Relaxed surfaces of CrBaF4 (I4/mcm)

Miller indices refer to the conventional cell with roughly a = 6.0 Å, c = 11.2 Å. A slab's termination, or an adsorbate's site, needn't be the most stable one. Unless it was free, the lattice is the bulk crystal's, which may come from another functional.

A (112) slab (8 Ba, 8 Cr and 32 F atoms), relaxed in PBEsol:
48
Lattice="6.9571 0 0 0 8.494 0 0 0 28.7645" pbc="T T F"
F 3.769 6.275 8.208
F 0.741 8.259 8.436
F 6.86 5.572 8.558
F 3.181 1.656 8.918
Cr 1.43 6.534 9.223
Ba 4.721 4.216 9.27
Ba 4.912 8.206 9.286
Cr 1.297 1.428 9.428
F 6.371 1.931 9.435
F 2.216 4.962 10.06
F 2.542 7.753 10.303
F 5.306 6.207 10.871
F 1.59 2.198 11.173
F 4.514 3.407 11.726
F 4.712 0.629 11.832
F 0.591 6.502 12.445
Cr 5.666 2.123 12.628
Ba 2.126 4.341 12.588
Ba 2.249 0.061 12.757
Cr 5.636 6.416 12.761
F 3.724 6.378 13.093
F 6.647 3.619 13.397
F 6.813 0.853 13.539
F 2.839 2.267 14.038
F 5.901 6.514 14.676
F 1.927 5.1 15.175
F 2.093 7.866 15.317
F 5.016 2.131 15.621
Cr 3.104 2.169 15.954
Ba 6.491 4.308 15.957
Ba 6.615 0.094 16.126
Cr 3.074 6.37 16.087
F 1.192 2.255 16.269
F 4.028 4.876 16.882
F 4.226 7.654 16.988
F 0.193 6.445 17.542
F 3.435 1.96 17.843
F 6.198 3.506 18.411
F 6.524 0.715 18.654
Cr 0.486 5.675 19.286
F 2.37 6.178 19.279
Ba 3.828 3.959 19.428
Ba 4.019 8.463 19.445
Cr 0.353 2.287 19.491
F 5.559 5.903 19.796
F 1.88 1.325 20.157
F 1.042 4.012 20.278
F 4.971 2.028 20.507

A (100) slab (8 Ba, 8 Cr and 32 F atoms), relaxed in PBEsol:
48
Lattice="6.0062 0 0 0 11.0208 0 0 0 26.7722" pbc="T T F"
F 1.847 1.333 8.048
F 4.159 4.178 8.048
F 4.159 6.843 8.048
F 1.847 9.688 8.048
Cr 2.889 0 8.91
Ba 0 2.755 8.929
Cr 3.117 5.51 8.91
Ba 0 8.266 8.929
F 3.996 1.346 9.815
F 2.011 4.164 9.815
F 2.011 6.856 9.815
F 3.996 9.675 9.815
F 0.942 1.366 10.956
F 5.064 4.144 10.956
F 5.064 6.877 10.956
F 0.942 9.655 10.956
Cr 5.976 0 11.932
Ba 3.003 2.755 11.859
Cr 0.03 5.51 11.932
Ba 3.003 8.266 11.859
F 4.985 1.353 12.902
F 1.021 4.158 12.902
F 1.021 6.863 12.902
F 4.985 9.668 12.902
F 1.982 1.353 13.87
F 4.024 4.158 13.87
F 4.024 6.863 13.87
F 1.982 9.668 13.87
Cr 2.973 0 14.84
Cr 3.033 5.51 14.84
Ba 0 2.755 14.913
Ba 0 8.266 14.913
F 3.945 1.366 15.816
F 2.061 4.144 15.816
F 2.061 6.877 15.816
F 3.945 9.655 15.816
F 0.992 1.346 16.957
F 5.014 4.164 16.957
F 5.014 6.856 16.957
F 0.992 9.675 16.957
Ba 3.003 2.755 17.843
Ba 3.003 8.266 17.843
Cr 5.892 0 17.863
Cr 0.114 5.51 17.863
F 4.85 1.333 18.724
F 1.156 4.178 18.724
F 1.156 6.843 18.724
F 4.85 9.688 18.724

A (001) slab (4 Ba, 4 Cr and 16 F atoms), relaxed in PBEsol:
24
Lattice="6.0062 0 0 0 6.0062 0 0 0 26.8208" pbc="T T F"
Cr 3.003 0 8.898
F 1.659 1.344 9.133
F 4.352 1.349 9.114
F 1.654 4.657 9.114
F 4.347 4.662 9.133
Ba 0 0 10.631
Ba 3.003 3.003 10.631
F 0.967 2.036 12.024
F 5.039 3.97 12.024
F 3.975 0.972 12.062
F 2.031 5.034 12.062
Cr 3.003 0 13.424
Cr 0 3.003 13.395
F 3.97 0.967 14.795
F 0.972 2.031 14.757
F 5.034 3.975 14.757
F 2.036 5.039 14.795
Ba 0 0 16.188
Ba 3.003 3.003 16.188
F 1.349 1.654 17.705
F 4.662 1.659 17.686
F 1.344 4.347 17.686
F 4.657 4.352 17.705
Cr 0 3.003 17.921

A (101) slab (4 Ba, 4 Cr and 16 F atoms), relaxed in PBEsol with the first 10 atoms held:
24
Lattice="6.0062 0 0 -3.0031 6.2756 0 0 0 25.4343" pbc="T T F"
Cr 3.003 0 10.75
F 0.981 4.615 10.962
F 3.985 4.117 11.876
Ba 0 2.419 12.068
F 3.985 0.721 12.26
F 0.981 0.224 13.174
Cr 3.003 4.839 13.387
F 2.022 3.178 13.599
F -0.981 2.68 14.513
Ba 3.003 0.982 14.705
F 1.827 2.341 7.948
Cr 0.574 1.22 8.835
F -1.145 5.925 9.136
F 5.197 0.04 9.42
F -0.61 2.665 9.363
Ba 3.069 3.906 9.429
F 2.123 1.745 10.685
F 1.991 5.541 14.873
F -1.053 5.011 15.941
Cr -0.03 3.345 16.077
F 0.964 1.678 16.221
F 4.188 1.267 16.969
Ba 2.84 5.839 17.203
F 1.024 4.117 17.493

A (312) slab (12 Ba, 12 Cr and 48 F atoms), relaxed in PBEsol:
72
Lattice="6.9571 0 0 -3.4132 15.9121 0 0 0 26.8359" pbc="T T F"
F 5.99 4.283 8.325
F -0.976 9.068 8.461
F 1.698 9.359 8.946
Cr 5.259 2.75 9.128
Ba -0.44 6.649 9.089
F -0.026 1.833 9.209
F 4.046 7.02 9.205
F 3.721 13.636 9.228
Ba 1.423 14.365 9.199
Cr 0.133 10.413 9.256
F 4.357 1.019 9.367
F 3.506 3.604 9.568
F -1.488 11.313 9.727
F 1.091 11.982 9.973
F -0.948 14.76 10.071
Ba 3.808 9.308 10.403
F 1.301 5.217 10.529
Ba 2.087 1.426 10.563
Cr 3.258 5.356 10.573
Cr -2.096 13.287 10.746
F 5.197 5.251 10.875
F -0.654 8.319 11.094
F 3.698 11.96 11.581
F 1.902 14.653 11.627
F 3.036 6.928 11.716
F 1.57 9.689 11.915
F 0.57 0.193 12.279
F -0.979 13.191 12.346
F 2.006 3.077 12.536
Cr 5.627 0.41 12.583
F 3.713 0.714 12.619
Ba -0.25 4.376 12.702
Cr 0.43 8.337 12.684
Ba 1.403 12.177 12.658
F 4.556 9.354 13.268
F -0.607 6.853 13.38
F 4.151 4.525 13.456
F 5.945 2.024 13.568
Ba 3.794 7.002 14.134
Cr 3.114 3.041 14.152
F -0.169 10.664 14.217
Ba -1.272 15.114 14.177
F 1.538 8.301 14.3
Cr -2.083 10.968 14.253
F 1.109 14.099 14.49
F 2.974 11.185 14.557
F 1.973 1.689 14.921
F 0.508 4.45 15.12
F -1.772 12.637 15.209
F 3.39 15.33 15.255
F 4.198 3.059 15.742
F 5.304 6.127 15.961
Cr 2.227 14.003 16.089
Cr 0.286 6.022 16.263
F 2.243 6.161 16.307
Ba 1.457 9.952 16.273
Ba -0.264 2.07 16.433
F 1.078 12.53 16.765
F -0.96 15.308 16.863
F 5.032 0.065 17.109
F 0.038 7.774 17.268
F -0.813 10.359 17.469
Cr 3.411 0.965 17.58
F -0.502 4.358 17.631
F 3.57 9.545 17.627
Ba -1.292 12.925 17.637
F 3.367 13.654 17.608
Ba 3.984 4.728 17.747
Cr -1.715 8.628 17.708
F 1.846 2.019 17.89
F 4.52 2.31 18.375
F 4.511 7.095 18.511

A (111) slab (12 Ba, 12 Cr and 48 F atoms), relaxed in PBEsol with the first 27 atoms held:
72
Lattice="8.494 0 0 -4.247 11.8108 0 0 0 28.3751" pbc="T T F"
Cr -2.124 5.905 12.062
Cr 2.124 5.905 12.062
F -2.124 10.281 12.26
F -0.736 7.171 12.549
F 4.983 7.171 12.549
F 2.124 4.141 12.869
Ba 0 2.571 13.052
Ba 4.247 2.571 13.052
F 2.124 1.001 13.236
F 0.736 9.782 13.555
F 3.511 9.782 13.555
F 2.124 6.672 13.844
Cr -2.124 11.047 14.043
Cr 2.124 11.047 14.043
F 6.371 3.612 14.242
F 4.983 0.502 14.531
F 7.758 0.502 14.531
F -2.124 9.283 14.85
Ba 0 7.713 15.034
Ba 4.247 7.713 15.034
F -2.124 6.143 15.217
F 0.736 3.113 15.537
F 3.511 3.113 15.537
F 2.124 0.003 15.826
Cr 2.124 4.378 16.024
Cr 6.371 4.378 16.024
F 2.124 8.754 16.223
F 2.035 3.526 7.913
F 6.386 4.86 8.243
Ba 4.16 4.134 9.035
Ba -0.088 3.805 9.111
F 5.886 2.19 9.209
F -3.064 11.04 9.628
F -0.259 11.558 9.572
Cr 2.286 0.689 10.084
F -2.19 8.017 10.214
Cr 5.663 0.623 10.297
F 2.012 5.13 10.298
F 0.76 1.777 10.564
F 3.48 2.132 10.612
F 1.971 10.681 10.892
Ba -0.143 9.124 11.038
Ba 4.293 9.231 11.058
F 2.099 7.669 11.217
F -0.758 4.614 11.536
F 4.979 4.648 11.532
F 6.452 1.518 11.815
F 0.72 5.611 16.567
F 3.468 5.693 16.579
F 6.276 2.61 16.8
Ba 4.161 1.006 16.988
F 1.971 11.295 17.101
Ba -0.037 1.026 17.163
F -0.655 8.185 17.443
F 5.027 8.605 17.421
F 6.191 5.191 17.794
Cr 1.435 9.583 17.819
Cr -1.893 9.565 18.104
F 2.1 2.393 18.19
F -2.93 11.1 18.491
F -0.167 10.459 18.641
Ba 4.207 6.704 18.926
F 1.785 7.986 18.914
Ba -0.178 6.17 19.035
F 7.277 1.766 19.312
Cr 3.197 3.393 19.383
F 2.157 4.981 19.409
F 4.475 1.924 19.472
F -2.149 7.603 19.727
Cr 6.065 3.081 19.865
F -1.1 4.283 20.41
F 4.584 4.366 20.364

A (301) slab (12 Ba, 12 Cr and 48 F atoms), relaxed in PBEsol with the first 28 atoms held:
72
Lattice="6.0062 0 0 -3.0031 16.8018 0 0 0 28.5653" pbc="T T F"
Cr 0 10.307 12.063
F 2.022 0.436 12.325
F 0.981 6.044 12.286
Ba 3.003 13.017 12.555
F 3.985 3.189 12.825
F -0.981 8.797 12.786
Cr 0 15.728 13.048
F 3.985 5.858 13.309
F -0.981 11.466 13.271
Ba 0 1.637 13.54
F 2.022 8.611 13.809
F 0.981 14.218 13.771
Cr 3.003 4.348 14.033
F 3.985 0.086 14.256
F 2.022 11.28 14.294
Ba 0 7.059 14.525
F 2.022 2.838 14.756
F -2.022 14.032 14.794
Cr 3.003 9.77 15.018
F 2.022 5.507 15.241
F -2.022 16.701 15.279
Ba 0 12.481 15.51
F 3.985 8.26 15.741
F 5.025 2.652 15.779
Cr 3.003 15.192 16.002
F 3.985 10.929 16.226
F 5.025 5.321 16.264
Ba 3.003 1.101 16.495
F 1.98 9.51 7.987
F 1.758 12.142 8.508
Ba 0.119 8.041 8.742
F -1.844 15.082 9.026
Cr 2.914 10.753 9.106
F 1.207 0.908 9.508
F 1.797 6.538 9.522
Ba 0.005 13.526 9.647
F 4.075 9.298 9.717
F 4.924 3.764 9.956
Cr -2.866 16.26 10.121
F -2.044 11.972 10.234
F -0.984 6.435 10.378
Ba 3.04 2.216 10.608
F 1.008 9.193 10.836
F 2.016 14.773 10.756
Cr -0.005 4.895 11.056
F 5.03 0.634 11.236
F 0.963 11.844 11.389
Ba 2.989 7.537 11.536
F 1.019 3.383 11.759
F -0.971 14.545 11.86
F 2.024 13.669 16.685
F 0.971 8 16.84
Cr -0.11 3.771 17.067
F 1.994 16.351 17.198
F 0.972 10.68 17.261
Ba 2.992 6.456 17.457
F 0.795 2.129 17.642
F -1.078 13.506 17.744
F 3.522 3.954 17.862
Cr -0.144 9.197 17.926
F -1.101 16.137 18.342
Ba 2.963 11.916 18.418
F 1.021 4.643 18.468
F -1.177 7.724 18.545
Cr 0.005 14.626 18.935
F -1.187 10.361 19.01
Cr 2.309 3.22 19.148
F 3.571 1.748 19.167
Ba 5.839 0.51 19.506
F 1.055 13.138 19.473
F 1.032 15.712 20.108
F 1.12 2.464 20.428

A (323) slab (14 Ba, 14 Cr and 56 F atoms), relaxed in PBEsol with the first 31 atoms held:
84
Lattice="10.9795 0 0 -3.8884 11.9337 0 0 0 26.1868" pbc="T T F"
F 9.179 5.255 11.266
Ba 4.668 0.488 11.363
F 1.214 3.654 11.43
F 7.298 0.547 11.663
Cr 0.821 1.779 11.742
F 5.325 3.011 11.821
Ba 7.954 3.07 12.122
F -3.46 11.838 12.055
F -0.445 10.237 12.218
Cr 4.107 4.361 12.501
F 5.638 7.13 12.451
F 2.576 1.592 12.55
F 4.771 10.419 12.783
Ba 0.26 5.652 12.88
F 7.786 8.818 12.947
F 2.889 5.711 13.18
Cr 7.393 6.943 13.259
F 0.916 8.175 13.339
F 7 5.068 13.572
Ba 3.546 8.234 13.639
F -0.965 3.467 13.735
F 5.118 0.36 13.968
Cr -0.301 9.525 14.018
F -1.832 6.756 14.068
F 4.251 3.649 14.301
Ba 6.831 10.816 14.397
F 7.266 2.048 14.464
F -1.519 10.875 14.697
Cr 6.873 0.173 14.777
F 0.396 1.405 14.856
F 2.591 10.232 15.089
F 1.117 2.822 7.966
F 4.533 5.122 8.184
Ba 9.513 2.179 8.551
F 2.708 7.333 8.631
F 0.497 0.458 8.742
F -0.893 4.837 8.663
Cr 2.054 1.491 8.987
Cr 5.618 3.801 9.029
Ba 2.014 4.978 9.016
F 7.157 5.057 9.034
F 3.816 2.567 9.131
F 8.528 0.032 9.24
Cr 8.881 6.217 9.351
F 6.976 2.521 9.537
F -0.734 7.791 9.613
F -1.051 11.874 9.7
Ba 4.948 7.41 9.812
F 7.583 7.598 9.757
F 1.087 10.225 9.889
Cr 1.193 8.366 10.22
F 5.884 9.794 10.322
Ba -2.465 9.853 10.586
F 4.043 5.133 10.739
F 1.237 6.508 10.788
F 10.042 2.028 10.987
Cr 4.656 11.155 10.974
F 2.97 8.608 11.086
F 5.787 8.497 15.071
Ba 3.113 1.404 15.409
Cr 10.071 2.683 15.533
F 4.718 11.833 15.63
F 0.83 5.337 15.74
F -0.312 8.726 15.759
Ba 6.17 3.89 15.919
F 2.373 7.525 16.079
F 8.869 4.058 16.194
Cr 2.673 5.634 16.297
F 5.374 1.595 16.473
Ba -1.34 6.517 16.59
F 3.033 3.8 16.669
F 4.529 6.146 16.738
F 7.141 6.135 16.761
F -3.336 11.071 16.989
Cr 5.903 7.596 17.092
F 10.015 1.873 17.272
Ba 1.633 9.673 17.404
F -0.55 11.163 17.415
F 7.615 8.512 17.616
Cr -1.945 9.863 17.565
F 4.778 9.051 17.69
Ba 5.324 11.562 18.065
F -0.69 8.549 18.302
F 3.043 11.182 18.719

A (314) slab (14 Ba, 14 Cr and 56 F atoms), relaxed in PBEsol with the first 36 atoms held:
84
Lattice="6.9571 0 0 -1.7719 18.2717 0 0 0 28.3342" pbc="T T F"
F 0.222 8.138 12.104
F 1.069 11.201 12.135
F 4.963 12.715 12.08
F -1.147 15.778 12.111
Cr 1.296 6.542 12.363
Cr 3.889 15.678 12.363
F 4.587 0.369 12.646
F 1.523 1.884 12.591
F 2.371 4.947 12.622
F 1.967 15.578 12.615
Ba 4.775 8.517 13.145
Ba 0.41 17.652 13.145
F 2.371 7.528 13.644
F 4.587 2.95 13.668
F 5.434 6.013 13.699
F 3.218 10.591 13.675
Cr 5.661 1.355 13.927
Cr 1.296 10.491 13.927
F -0.625 10.391 14.179
F 0.222 13.454 14.21
F 4.116 14.968 14.155
F 4.963 18.031 14.186
Ba 2.182 3.329 14.709
Ba 4.775 12.465 14.709
F -0.222 2.341 15.208
F 0.625 5.404 15.238
F 0.222 16.035 15.232
F 2.841 0.826 15.262
Cr 5.661 5.304 15.491
Cr 1.296 14.44 15.491
F 3.739 5.204 15.743
F 1.523 9.781 15.719
F 2.371 12.844 15.749
F 4.587 8.267 15.773
Ba 2.182 7.278 16.272
Ba 4.775 16.414 16.272
F 5.188 16.373 8.116
F 2.107 17.412 8.13
Ba 2.978 15.194 8.526
F 0.605 0.728 9.165
Cr -0.389 17.132 9.212
F 0.521 15.418 9.407
F 2.738 10.752 9.599
F -0.317 12.124 9.652
Ba 4.819 0.58 9.955
Ba 0.427 9.883 10.138
F 3.066 2.412 10.248
F 2.893 13.387 10.367
F 3.65 16.43 10.59
F 0.725 17.912 10.601
Cr 1.214 1.983 10.681
Cr 3.916 11.739 10.751
F 6.305 2.426 10.935
F 4.99 10.156 11.061
F 0.159 5.572 11.161
F 4.049 6.973 11.232
Ba 0.38 13.698 11.523
Ba 4.763 4.687 11.598
F 2.466 15.538 16.55
F 4.408 10.748 16.673
F 4.959 0.307 16.982
Cr 5.565 9.254 17.113
F 5.004 13.957 17.105
Cr 3.088 0.775 17.194
F 1.873 2.967 17.23
F 5.858 4.583 17.279
F -0.132 7.809 17.43
F 1.215 0.297 17.553
F 0.419 12.982 17.611
Ba 6.437 2.189 17.894
Ba 2.09 11.143 17.864
Cr 5.632 12.444 18.14
F 1.819 5.529 18.173
F 4.422 7.243 18.428
F -0.578 10.557 18.398
Cr 2.728 3.886 18.702
F 3.681 2.088 18.755
F 2.289 8.638 18.794
F 4.016 12.117 19.09
Ba -0.507 5.988 19.392
F 0.496 3.639 19.626
Cr 2.948 7.025 19.626
F 3.698 5.119 19.938
F 1.43 6.812 20.747

A (213) slab (10 Ba, 10 Cr and 40 F atoms), relaxed in PBEsol with the first 23 atoms held:
60
Lattice="6.9571 0 0 2.5926 13.1776 0 0 0 27.2509" pbc="T T F"
F 6.735 0.07 11.903
Ba 2.182 3.677 11.999
F 8.48 10.203 12.237
F 7.582 5.799 12.279
Cr 5.661 5.73 12.541
F 4.587 8.706 12.471
F 6.735 2.754 12.612
F 2.841 1.257 12.846
F 3.739 5.661 12.804
Ba 2.182 7.783 13.083
F 4.587 11.39 13.179
Cr 5.661 9.836 13.625
F 6.735 8.283 14.072
Ba 9.139 11.89 14.168
F 4.99 0.834 14.447
F 5.888 5.238 14.405
F 1.994 3.741 14.639
Cr 3.068 0.765 14.71
F 6.735 10.967 14.78
F 1.147 0.696 14.972
F 2.841 9.47 15.014
Ba 6.547 2.818 15.252
F 1.994 6.425 15.347
F 2.96 3.537 7.557
F 7.676 5.384 8.082
F 3.885 6.913 8.239
Cr 1.418 3.524 8.665
Ba 4.882 4.61 8.775
F 7.641 8.548 8.912
Cr 1.646 6.766 9.181
F 1.946 1.939 9.656
Ba 4.883 8.565 9.79
F 6.923 3.559 9.893
F 2.552 5.204 9.907
F 3.147 10.484 9.899
Cr 8.231 10.022 10.314
F 4.507 0.442 10.462
F 2.483 7.87 10.534
F 6.366 10.557 10.45
F 5.47 6.273 10.689
Ba 4.786 12.8 10.882
F 4.507 3.163 10.994
Cr 5.628 1.627 11.458
Cr 3.028 4.86 15.861
Ba 6.548 6.813 16.328
F 4.043 3.251 16.404
F 3.314 0.22 16.552
F 5.006 9.118 16.726
F 8.821 11.904 16.722
F 4.201 5.955 16.906
Cr 3.14 9.597 16.925
F 7.291 4.568 16.952
F 8.24 9.206 17.393
Ba 6.493 11.075 17.485
F 6.426 1.351 17.589
Cr 2.976 12.862 18.003
F 3.75 11.009 18.287
Ba 3.982 1.71 18.455
F 1.773 0.564 18.989
F 7.443 12.721 19.108

A (110) slab (6 Ba, 6 Cr and 24 F atoms), relaxed in PBEsol with the first 12 atoms held:
36
Lattice="6.9571 0 0 -1.7719 6.7277 0 0 0 27.153" pbc="T T F"
F 2.371 0.854 12.147
F 0.222 2.51 12.147
Ba 4.775 1.682 12.883
Ba 0.41 5.046 12.883
F 4.963 4.218 13.618
F 2.815 5.874 13.618
F 6.332 1.411 15.006
Cr 1.296 1.682 15.006
F 3.218 1.953 15.006
F 1.069 3.609 15.006
Cr 3.889 5.046 15.006
F -0.249 6.482 15.006
F 5.433 3.853 7.638
F 2.334 6.242 7.629
Ba 4.774 1.681 8.617
Ba 0.409 5.045 8.617
F 2.352 0.866 9.375
F 0.239 2.495 9.374
F 5.438 0.241 10.745
F 4.11 3.121 10.746
F 1.971 4.769 10.745
F -1.152 5.32 10.746
Cr 1.296 1.682 10.758
Cr 3.888 5.044 10.761
F 4.935 4.155 16.368
F 2.761 5.831 16.368
Ba 4.918 1.578 17.166
Ba 0.273 5.158 17.166
F 2.417 0.918 17.883
F 0.271 2.571 17.884
Cr 1.993 2.586 18.683
F 5.558 5.003 19.05
F 3.419 6.65 19.052
Cr 3.707 4.81 19.173
F 3.808 2.819 19.34
F 1.755 4.4 19.341

A (213) slab (10 Ba, 10 Cr and 40 F atoms), relaxed in PBEsol with the first 23 atoms held:
60
Lattice="6.9571 0 0 2.5926 13.1776 0 0 0 26.5455" pbc="T T F"
F 6.358 1.46 11.248
Cr 3.068 13.084 11.694
F 4.143 11.531 12.141
Ba 3.954 1.96 12.237
F 2.397 4.082 12.516
F 3.295 8.486 12.474
F 6.358 6.988 12.708
F 1.55 1.037 12.849
Cr 7.433 4.013 12.779
F 5.511 3.943 13.041
F 7.206 12.717 13.083
Ba 3.954 6.066 13.321
F 6.358 9.672 13.416
Cr 7.433 8.119 13.863
F 1.55 6.566 14.309
Ba 3.954 10.172 14.405
F 0.703 3.521 14.642
F 9.354 12.295 14.685
F 3.766 2.023 14.876
Cr 7.433 12.225 14.947
F 8.507 9.25 15.018
F 5.511 12.156 15.209
F 4.613 7.752 15.252
F 5.009 1.252 8.139
F 2.558 3.233 8.066
Ba 9.013 12.061 8.149
F 5.48 5.157 8.405
F 6.871 11.207 8.542
F 1.221 0.906 8.567
Cr 3.107 1.425 8.717
F 1.667 5.745 8.882
F 2.897 9.833 8.856
Ba 6.716 3.086 8.97
Cr 3.214 4.702 9.315
F 4.321 3.207 9.995
Ba 6.493 6.865 9.992
F 3.355 0.251 10.212
F 4.994 8.968 10.364
F 3.942 5.976 10.597
Cr 3.069 9.024 10.593
F 8.899 11.957 10.615
F 8.096 8.868 10.779
F 7.141 4.554 10.96
Ba 6.486 10.987 11.059
F 3.625 4.844 15.522
Ba 1.372 1.127 15.7
Cr 4.63 3.248 16.166
F 6.047 2.047 16.576
Ba 1.263 4.949 16.589
Cr 4.905 6.557 16.75
F 6.783 7.081 16.818
F 7.424 11.553 16.846
F 2.499 2.933 17.158
F 3.765 10.3 17.183
F 5.446 4.729 17.35
F 3.007 6.801 17.387
Ba 8.525 9.039 17.498
Cr 5.51 11.153 17.521
F 4.738 12.869 17.632
F 6.254 9.534 18.251
